Relaxed structures from a DFT study of the I1 stacking fault on (0 0 0 1) with displacement vector 1/6[2 0 -2 3] in hcp Ru

They can include metastable forms and reference structures, such as a clean host or a free molecule. Learned potentials proposed many of the starting structures, and made any amorphous part.

The faulted cell (Ru20), relaxed in r2SCAN:
{"group": "P-1", "cell": {"a": 2.704, "b": 2.704, "c": 42.738, "alpha": 88.19, "beta": 88.19, "gamma": 60.0}, "sites": [["Ru", "2i", 0.0926, 0.5921, 0.2241], ["Ru", "2i", 0.1256, 0.6253, 0.1249], ["Ru", "2i", 0.1587, 0.6585, 0.0249], ["Ru", "2i", 0.1912, 0.6915, 0.9252], ["Ru", "2i", 0.2243, 0.7247, 0.8252], ["Ru", "2i", 0.2578, 0.7583, 0.725], ["Ru", "2i", 0.2913, 0.7918, 0.6249], ["Ru", "2i", 0.325, 0.8249, 0.5249], ["Ru", "2i", 0.3587, 0.8581, 0.4251], ["Ru", "2i", 0.3919, 0.8912, 0.3257]]}
